Relaxed crystal structures

HfPdAuIn (F-43m), relaxed in r2SCAN:
{"group": "F-43m", "cell": {"a": 6.639}, "sites": [["Hf", "4a", 0, 0, 0], ["In", "4b", 0.5, 0.5, 0.5], ["Au", "4c", 0.25, 0.25, 0.25], ["Pd", "4d", 0.75, 0.75, 0.75]]}

HfAuIn (F-43m), relaxed in PBEsol:
{"group": "F-43m", "cell": {"a": 6.391}, "sites": [["Hf", "4a", 0, 0, 0], ["In", "4b", 0.5, 0.5, 0.5], ["Au", "4c", 0.25, 0.25, 0.25]]}

ScHf7Au8In8 (F-43m), relaxed in r2SCAN:
{"group": "F-43m", "cell": {"a": 12.877}, "sites": [["Sc", "4a", 0, 0, 0], ["Hf", "4b", 0.5, 0.5, 0.5], ["Hf", "24g", -0.0002, 0.25, 0.25], ["In", "24f", 0.2491, 0, 0], ["In", "4c", 0.25, 0.25, 0.25], ["In", "4d", 0.75, 0.75, 0.75], ["Au", "16e", 0.1263, 0.1263, 0.1263], ["Au", "16e", 0.6248, 0.6248, 0.6248]]}

InHfS2 (R3m), relaxed in r2SCAN:
{"group": "R3m", "cell": {"a": 3.557, "c": 25.935}, "sites": [["Hf", "3a", 0, 0, 0], ["In", "3a", 0, 0, 0.1639], ["S", "3a", 0, 0, 0.3914], ["S", "3a", 0, 0, 0.6088]]}

InHf2S4 (R-3m), relaxed in r2SCAN:
{"group": "R-3m", "cell": {"a": 7.203, "c": 23.476}, "sites": [["Hf", "3a", 0, 0, 0], ["Hf", "9e", 0.5, 0, 0], ["In", "6c", 0, 0, 0.1624], ["S", "6c", 0, 0, 0.3958], ["S", "18h", 0.5003, 0.4997, 0.3973]]}

InHf3S6 (P-31m), relaxed in r2SCAN:
{"group": "P-31m", "cell": {"a": 6.256, "c": 7.842}, "sites": [["Hf", "1a", 0, 0, 0], ["Hf", "2c", "1/3", "2/3", 0], ["In", "1b", 0, 0, 0.5], ["S", "6k", 0.3335, 0, 0.1883]]}

Hf2In4Sn (P4/mbm), relaxed in PBEsol:
{"group": "P4/mbm", "cell": {"a": 10.224, "c": 3.034}, "sites": [["Hf", "4h", 0.1759, 0.6759, 0.5], ["Sn", "2d", 0, 0.5, 0], ["In", "8i", 0.0657, 0.2056, 0]]}

Ir2HfIn (Fm-3m), relaxed in PBEsol:
{"group": "Fm-3m", "cell": {"a": 6.45}, "sites": [["Hf", "4a", 0, 0, 0], ["In", "4b", 0.5, 0.5, 0.5], ["Ir", "8c", 0.25, 0.25, 0.25]]}

Pt2HfIn (Fm-3m), relaxed in PBEsol:
{"group": "Fm-3m", "cell": {"a": 6.547}, "sites": [["Hf", "4a", 0, 0, 0], ["In", "4b", 0.5, 0.5, 0.5], ["Pt", "8c", 0.25, 0.25, 0.25]]}

Hf2Au4ZnIn (P4/mmm), relaxed in r2SCAN:
{"group": "P4/mmm", "cell": {"a": 4.691, "c": 6.645}, "sites": [["Hf", "1a", 0, 0, 0], ["In", "1c", 0.5, 0.5, 0], ["Hf", "1d", 0.5, 0.5, 0.5], ["Zn", "1b", 0, 0, 0.5], ["Au", "4i", 0, 0.5, 0.2615]]}

Hf5Au10Zn3In2 (I4/mmm), relaxed in r2SCAN:
{"group": "I4/mmm", "cell": {"a": 4.658, "c": 33.386}, "sites": [["Zn", "2a", 0, 0, 0], ["Hf", "4e", 0, 0, 0.1009], ["Zn", "4e", 0, 0, 0.2011], ["Hf", "4e", 0, 0, 0.2981], ["In", "4e", 0, 0, 0.3992], ["Hf", "2b", 0, 0, 0.5], ["Au", "8g", 0, 0.5, 0.0482], ["Au", "8g", 0, 0.5, 0.1535], ["Au", "4d", 0, 0.5, 0.25]]}

HfRuIrIn (F-43m), relaxed in PBEsol:
{"group": "F-43m", "cell": {"a": 6.4}, "sites": [["Hf", "4a", 0, 0, 0], ["In", "4b", 0.5, 0.5, 0.5], ["Ir", "4c", 0.25, 0.25, 0.25], ["Ru", "4d", 0.75, 0.75, 0.75]]}

HfRuIrIn (F-43m), relaxed in r2SCAN:
{"group": "F-43m", "cell": {"a": 6.433}, "sites": [["Hf", "4a", 0, 0, 0], ["In", "4b", 0.5, 0.5, 0.5], ["Ir", "4c", 0.25, 0.25, 0.25], ["Ru", "4d", 0.75, 0.75, 0.75]]}

HfRuIrIn (P42/mmc), relaxed in r2SCAN:
{"group": "P4_2/mmc", "cell": {"a": 4.532, "c": 6.491}, "sites": [["Hf", "2c", 0, 0.5, 0], ["In", "2d", 0, 0.5, 0.5], ["Ru", "2e", 0, 0, 0.25], ["Ir", "2f", 0.5, 0.5, 0.25]]}

HfRuIrIn (P63mc), relaxed in r2SCAN:
{"group": "P6_3mc", "cell": {"a": 4.427, "c": 8.516}, "sites": [["In", "2a", 0, 0, 0], ["Hf", "2b", "1/3", "2/3", 0.2474], ["Ru", "2b", "1/3", "2/3", 0.5992], ["Ir", "2b", "1/3", "2/3", 0.8907]]}
